Relaxed structures from a DFT study of OH adsorbed on bare bixbyite In2O3(111)

They can include metastable forms and reference structures, such as a clean host or a free molecule. Learned potentials proposed many of the starting structures, and made any amorphous part.

A slab (HIn48O73, net moment 1 μB), relaxed in r2SCAN+rVV10 with the first 40 atoms held:
122
Lattice="14.3236 0 0 -7.1618 12.4046 0 0 0 25" pbc="T T F"
O -0.072 6.263 5
O 1.769 9.211 5
O -1.705 9.331 5
O 3.417 6.011 5.369
O -3.668 6.436 5.37
O 0.243 12.359 5.369
O 10.505 0.03 5.508
O 8.788 2.981 5.468
O 1.933 3.287 5.507
O 5.347 3.3 5.468
O 7.343 6.12 5.468
O 9.039 9.083 5.508
In -0.003 8.268 5.784
In 6.966 1.944 5.857
In 9.152 5.06 5.857
In 5.36 5.396 5.857
In -1.804 5.543 5.966
In 3.259 8.071 5.965
In -1.462 11.191 5.966
In 10.611 2.016 6.104
In 3.6 2.203 6.105
In 1.517 5.307 6.093
In 7.268 8.181 6.105
In -3.327 8.433 6.094
In 1.802 11.065 6.093
In 0.326 2.225 6.333
In -5.4 11.005 6.333
In 5.066 11.575 6.333
O 1.904 0.682 6.372
O 12.775 1.308 6.37
O 6.798 10.41 6.373
O 5.116 0.781 6.595
O 11.085 4.04 6.595
O 5.277 7.579 6.595
O -0.346 4.232 6.854
O 3.665 9.989 6.854
O -3.326 10.585 6.854
O 1.596 7.308 7.069
O -1.633 7.364 7.07
O 0.03 10.133 7.069
O 7.199 2.225 7.945
O 8.805 5.188 7.941
O 5.446 5.054 7.955
O 10.526 1.825 8.225
O 3.476 2.382 8.234
O 7.486 8.213 8.232
O 1.98 11.642 8.332
O 1.924 4.861 8.381
O -3.919 8.298 8.363
O 0.276 1.964 8.485
O -5.6 11.14 8.474
O 5.284 11.678 8.473
In 5.596 7.119 8.741
In 2.051 0.832 8.809
In 5.364 1.272 8.784
In 10.532 3.995 8.752
In 6.853 10.219 8.805
In 12.549 1.327 8.907
In -0.01 4.116 8.986
In 7.155 4.16 8.964
In -3.577 10.335 8.97
In 3.568 10.357 8.973
In 8.684 1.166 9.104
In 1.738 6.914 9.122
In -2.045 7.446 9.116
In 0.303 10.469 9.127
In 3.79 4.275 9.194
In 8.974 6.983 9.182
O -0.314 6.267 9.482
O 1.917 8.999 9.485
O -1.584 9.527 9.458
O 12.378 3.35 9.644
O 5.181 9.029 9.557
O -3.264 12.375 9.578
O 6.834 0.058 9.741
O 10.865 5.883 9.709
O 3.805 6.452 9.714
O 5.513 3.124 9.984
O 8.862 3.314 9.951
O 7.093 6.096 9.983
O 1.653 0.935 10.862
O 7.091 10.566 10.883
O 12.616 0.857 11.004
O 9.08 0.835 11.11
O 0.329 4.028 11.108
O -3.831 10.106 11.098
O 3.563 10.687 11.12
O 9.203 7.509 11.334
O 3.242 4.221 11.353
O 0.361 10.214 11.457
In -0.33 6.04 11.617
O 1.547 6.962 11.585
O -1.906 7.592 11.576
In 2.102 9.118 11.639
In -1.749 9.683 11.596
In 5.356 9.52 11.747
In 10.726 6.086 11.838
In 3.703 6.235 11.841
In -3.768 12.254 11.849
In -1.569 2.944 11.91
In 7.273 0.015 11.98
In 1.81 2.747 11.984
In 8.948 2.91 12.038
In 8.631 9.5 11.965
In 0.062 0.046 12.077
In 10.791 0.188 12.147
In 5.209 3.181 12.089
In 7.358 6.326 12.08
O -1.942 4.984 12.449
O 3.823 8.224 12.441
O -1.808 11.599 12.425
O 7.014 2.144 12.485
O 8.982 5.003 12.481
O 5.539 5.284 12.471
O 3.669 1.841 12.588
O 6.922 8.331 12.565
O 10.86 2.279 12.657
O 0.066 2 12.941
O -5.456 11.369 12.916
O 5.397 11.471 12.951
O 1.865 11.904 13.335
H 1.824 11.999 14.29

A slab (HIn48O73, net moment 1 μB), relaxed in r2SCAN+rVV10 with the first 40 atoms held:
122
Lattice="14.3236 0 0 -7.1618 12.4046 0 0 0 25" pbc="T T F"
O -0.072 6.263 5
O 1.769 9.211 5
O -1.705 9.331 5
O 3.417 6.011 5.369
O -3.668 6.436 5.37
O 0.243 12.359 5.369
O 10.505 0.03 5.508
O 8.788 2.981 5.468
O 1.933 3.287 5.507
O 5.347 3.3 5.468
O 7.343 6.12 5.468
O 9.039 9.083 5.508
In -0.003 8.268 5.784
In 6.966 1.944 5.857
In 9.152 5.06 5.857
In 5.36 5.396 5.857
In -1.804 5.543 5.966
In 3.259 8.071 5.965
In -1.462 11.191 5.966
In 10.611 2.016 6.104
In 3.6 2.203 6.105
In 1.517 5.307 6.093
In 7.268 8.181 6.105
In -3.327 8.433 6.094
In 1.802 11.065 6.093
In 0.326 2.225 6.333
In -5.4 11.005 6.333
In 5.066 11.575 6.333
O 1.904 0.682 6.372
O 12.775 1.308 6.37
O 6.798 10.41 6.373
O 5.116 0.781 6.595
O 11.085 4.04 6.595
O 5.277 7.579 6.595
O -0.346 4.232 6.854
O 3.665 9.989 6.854
O -3.326 10.585 6.854
O 1.596 7.308 7.069
O -1.633 7.364 7.07
O 0.03 10.133 7.069
O 7.25 2.181 7.941
O 5.487 5.054 7.945
O 8.813 5.157 7.955
O 10.529 1.811 8.232
O 3.477 2.372 8.226
O 7.484 8.199 8.234
O 1.928 4.865 8.332
O -3.916 8.304 8.381
O 1.982 11.645 8.363
O 0.306 1.985 8.473
O -5.601 11.178 8.485
O 5.284 11.681 8.474
In 10.526 3.994 8.741
In 5.353 1.282 8.752
In 12.582 1.356 8.806
In 5.578 7.119 8.784
In 6.854 10.208 8.808
In 2.033 0.869 8.906
In 0.021 4.132 8.973
In 7.185 4.124 8.964
In 3.575 10.33 8.97
In -3.595 10.351 8.986
In 3.827 4.297 9.104
In 1.751 6.903 9.127
In -2.045 7.438 9.123
In 0.307 10.449 9.115
In 8.72 1.138 9.182
In 8.966 6.981 9.193
O -0.329 6.24 9.486
O 1.878 9.009 9.458
O -1.579 9.539 9.481
O 3.872 0.006 9.643
O -1.936 3.399 9.558
O 5.184 9.04 9.577
O 6.822 0.05 9.709
O 10.845 5.88 9.714
O 3.792 6.453 9.741
O 5.599 3.069 9.951
O 8.892 3.21 9.982
O 7.108 6.064 9.984
O 12.763 0.977 10.883
O 7.142 10.501 10.862
O 1.594 1.046 11.003
O 0.309 3.972 11.121
O 3.342 4.119 11.11
O -3.84 10.102 11.108
O 3.503 10.666 11.098
O 9.062 0.676 11.334
O 9.194 7.482 11.353
O 1.501 6.981 11.459
In -0.318 6.021 11.64
O -1.908 7.579 11.584
In 2.096 9.074 11.597
In -1.768 9.667 11.617
O 0.364 10.255 11.577
In -1.598 3.003 11.748
In 7.067 0.068 11.838
In 10.708 6.077 11.841
In 5.332 9.537 11.848
In -3.83 12.288 11.909
In 11.071 0.175 11.965
In 5.205 3.196 12.038
In 3.536 6.095 11.981
In 8.633 9.46 11.984
In 8.959 2.865 12.081
In 1.927 2.961 12.147
In 7.31 6.299 12.088
In 7.168 12.324 12.076
O -1.953 4.978 12.441
O 3.785 8.167 12.425
O -1.878 11.59 12.449
O 7.001 2.12 12.481
O 8.966 4.961 12.47
O 5.51 5.254 12.484
O 10.912 2.241 12.566
O 6.919 8.303 12.587
O 3.704 1.856 12.657
O -5.465 11.343 12.941
O 5.41 11.441 12.916
O 0.071 1.992 12.952
O 2.217 4.831 13.336
H 2.316 4.82 14.293

A slab (HIn48O73, net moment 1 μB), relaxed in r2SCAN+rVV10 with the first 40 atoms held:
122
Lattice="14.3236 0 0 -7.1618 12.4046 0 0 0 25" pbc="T T F"
O -0.072 6.263 5
O 1.769 9.211 5
O -1.705 9.331 5
O 3.417 6.011 5.369
O -3.668 6.436 5.37
O 0.243 12.359 5.369
O 10.505 0.03 5.508
O 8.788 2.981 5.468
O 1.933 3.287 5.507
O 5.347 3.3 5.468
O 7.343 6.12 5.468
O 9.039 9.083 5.508
In -0.003 8.268 5.784
In 6.966 1.944 5.857
In 9.152 5.06 5.857
In 5.36 5.396 5.857
In -1.804 5.543 5.966
In 3.259 8.071 5.965
In -1.462 11.191 5.966
In 10.611 2.016 6.104
In 3.6 2.203 6.105
In 1.517 5.307 6.093
In 7.268 8.181 6.105
In -3.327 8.433 6.094
In 1.802 11.065 6.093
In 0.326 2.225 6.333
In -5.4 11.005 6.333
In 5.066 11.575 6.333
O 1.904 0.682 6.372
O 12.775 1.308 6.37
O 6.798 10.41 6.373
O 5.116 0.781 6.595
O 11.085 4.04 6.595
O 5.277 7.579 6.595
O -0.346 4.232 6.854
O 3.665 9.989 6.854
O -3.326 10.585 6.854
O 1.596 7.308 7.069
O -1.633 7.364 7.07
O 0.03 10.133 7.069
O 8.796 5.132 7.949
O 7.226 2.193 7.955
O 5.45 5.049 7.952
O 10.512 1.804 8.231
O 3.471 2.398 8.225
O 7.489 8.207 8.235
O -3.912 8.293 8.346
O 1.939 4.865 8.361
O 1.968 11.62 8.389
O 0.307 1.986 8.469
O -5.603 11.157 8.46
O 5.307 11.662 8.483
In 5.368 1.305 8.738
In 2.048 0.836 8.793
In 12.574 1.356 8.805
In 10.527 3.98 8.761
In 5.61 7.131 8.756
In 6.895 10.217 8.902
In -3.578 10.337 8.949
In -0.001 4.137 8.964
In 7.157 4.127 8.97
In 3.584 10.33 8.989
In 1.742 6.911 9.114
In 8.978 6.954 9.148
In -2.042 7.447 9.13
In 8.713 1.122 9.199
In 3.796 4.29 9.182
In 0.262 10.427 9.15
O 3.917 0.008 9.53
O -0.289 6.263 9.451
O 1.872 8.994 9.497
O -1.93 3.384 9.576
O 5.231 9.046 9.638
O -1.623 9.556 9.559
O 6.823 0.059 9.716
O 10.855 5.86 9.696
O 3.807 6.472 9.708
O 5.509 3.115 9.982
O 8.859 3.196 9.987
O 7.075 6.05 9.974
O 1.623 0.881 10.867
O 12.684 0.95 10.857
O -3.964 10.232 11.013
O 7.258 10.501 10.997
O 0.336 4.023 11.084
O 3.501 10.664 11.111
O 9.174 7.423 11.237
O 3.232 4.227 11.339
O 9.029 0.665 11.361
O -1.892 7.524 11.423
In -0.323 6.032 11.59
O 1.554 6.949 11.587
In 2.073 9.102 11.638
O 0.305 10.216 11.636
In -3.76 12.318 11.716
In 7.048 0.016 11.845
In -1.555 2.976 11.841
In 3.705 6.253 11.838
In -1.99 9.585 11.782
In 10.732 6.116 11.858
In 5.406 9.571 11.903
In 11.033 0.175 11.984
In 1.787 2.733 11.965
In 14.252 0.03 12.07
In 8.944 2.861 12.089
In 5.178 3.209 12.081
In 7.363 6.292 12.069
In 8.797 9.311 12.139
O -1.935 4.985 12.445
O 3.825 8.235 12.446
O -1.921 11.587 12.442
O 6.962 2.113 12.469
O 8.985 4.958 12.477
O 5.527 5.282 12.479
O 3.648 1.848 12.566
O 10.891 2.237 12.578
O 6.976 8.28 12.652
O 0.05 1.991 12.915
O -5.466 11.402 12.947
O 5.398 11.456 12.941
O -3.649 8.791 13.246
H -3.598 9.025 14.178

A slab (HIn48O73, net moment 1 μB), relaxed in r2SCAN+rVV10 with the first 40 atoms held:
122
Lattice="14.3236 0 0 -7.1618 12.4046 0 0 0 25" pbc="T T F"
O -0.072 6.263 5
O 1.769 9.211 5
O -1.705 9.331 5
O 3.417 6.011 5.369
O -3.668 6.436 5.37
O 0.243 12.359 5.369
O 10.505 0.03 5.508
O 8.788 2.981 5.468
O 1.933 3.287 5.507
O 5.347 3.3 5.468
O 7.343 6.12 5.468
O 9.039 9.083 5.508
In -0.003 8.268 5.784
In 6.966 1.944 5.857
In 9.152 5.06 5.857
In 5.36 5.396 5.857
In -1.804 5.543 5.966
In 3.259 8.071 5.965
In -1.462 11.191 5.966
In 10.611 2.016 6.104
In 3.6 2.203 6.105
In 1.517 5.307 6.093
In 7.268 8.181 6.105
In -3.327 8.433 6.094
In 1.802 11.065 6.093
In 0.326 2.225 6.333
In -5.4 11.005 6.333
In 5.066 11.575 6.333
O 1.904 0.682 6.372
O 12.775 1.308 6.37
O 6.798 10.41 6.373
O 5.116 0.781 6.595
O 11.085 4.04 6.595
O 5.277 7.579 6.595
O -0.346 4.232 6.854
O 3.665 9.989 6.854
O -3.326 10.585 6.854
O 1.596 7.308 7.069
O -1.633 7.364 7.07
O 0.03 10.133 7.069
O 7.228 2.215 7.938
O 5.469 5.039 7.935
O 8.786 5.157 7.935
O 10.53 1.819 8.236
O 3.465 2.382 8.234
O 7.486 8.21 8.227
O 1.923 4.851 8.38
O -3.923 8.3 8.358
O 1.984 11.65 8.361
O 0.311 1.998 8.474
O -5.595 11.135 8.473
O 5.269 11.686 8.478
In 5.343 1.299 8.742
In 10.508 3.987 8.729
In 5.614 7.13 8.738
In 2.044 0.814 8.819
In 12.589 1.364 8.816
In 6.838 10.218 8.808
In 7.162 4.137 8.954
In -0.007 4.156 8.992
In -3.557 10.325 9.001
In 3.549 10.314 9.001
In 1.743 6.895 9.129
In -2.065 7.437 9.124
In 0.309 10.472 9.123
In 8.713 1.152 9.171
In 3.816 4.288 9.155
In 8.962 6.978 9.169
O -0.331 6.247 9.541
O 1.871 8.977 9.504
O -1.562 9.541 9.495
O -1.94 3.418 9.572
O 5.176 9.033 9.579
O -3.264 12.384 9.593
O 6.823 0.124 9.681
O 10.798 5.852 9.678
O 3.851 6.436 9.668
O 5.528 3.116 9.971
O 8.864 3.228 9.973
O 7.095 6.067 9.973
O 1.615 0.918 10.884
O 12.75 1.02 10.893
O 7.114 10.537 10.856
O -3.813 10.084 11.134
O 3.47 10.673 11.127
O 0.328 3.953 11.171
O 9.059 0.74 11.333
O 3.295 4.218 11.311
O 9.152 7.494 11.325
O 1.661 6.81 11.376
O -2.092 7.571 11.367
O 0.409 10.426 11.374
In -0.343 6.273 11.732
In 1.956 9.029 11.686
In -1.641 9.607 11.68
In 7.051 0.109 11.804
In -1.617 3.067 11.777
In 10.69 6.075 11.797
In 3.748 6.269 11.795
In 5.303 9.606 11.85
In 1.913 2.744 11.902
In -3.798 12.199 11.855
In 11.053 0.206 11.953
In 8.616 9.487 11.959
In 8.954 2.889 12.07
In 5.204 3.22 12.067
In 7.348 6.35 12.069
In 7.158 12.373 12.059
O -1.914 5.062 12.446
O 6.985 2.156 12.485
O 8.968 4.98 12.471
O 5.543 5.299 12.477
O 3.756 8.242 12.46
O -1.846 11.559 12.466
O 3.701 1.815 12.56
O 10.908 2.288 12.574
O 6.887 8.34 12.57
O 0.091 2.108 12.926
O -0.005 8.253 12.923
O -5.482 11.372 12.925
O 5.404 11.503 12.924
H 0 8.247 13.886
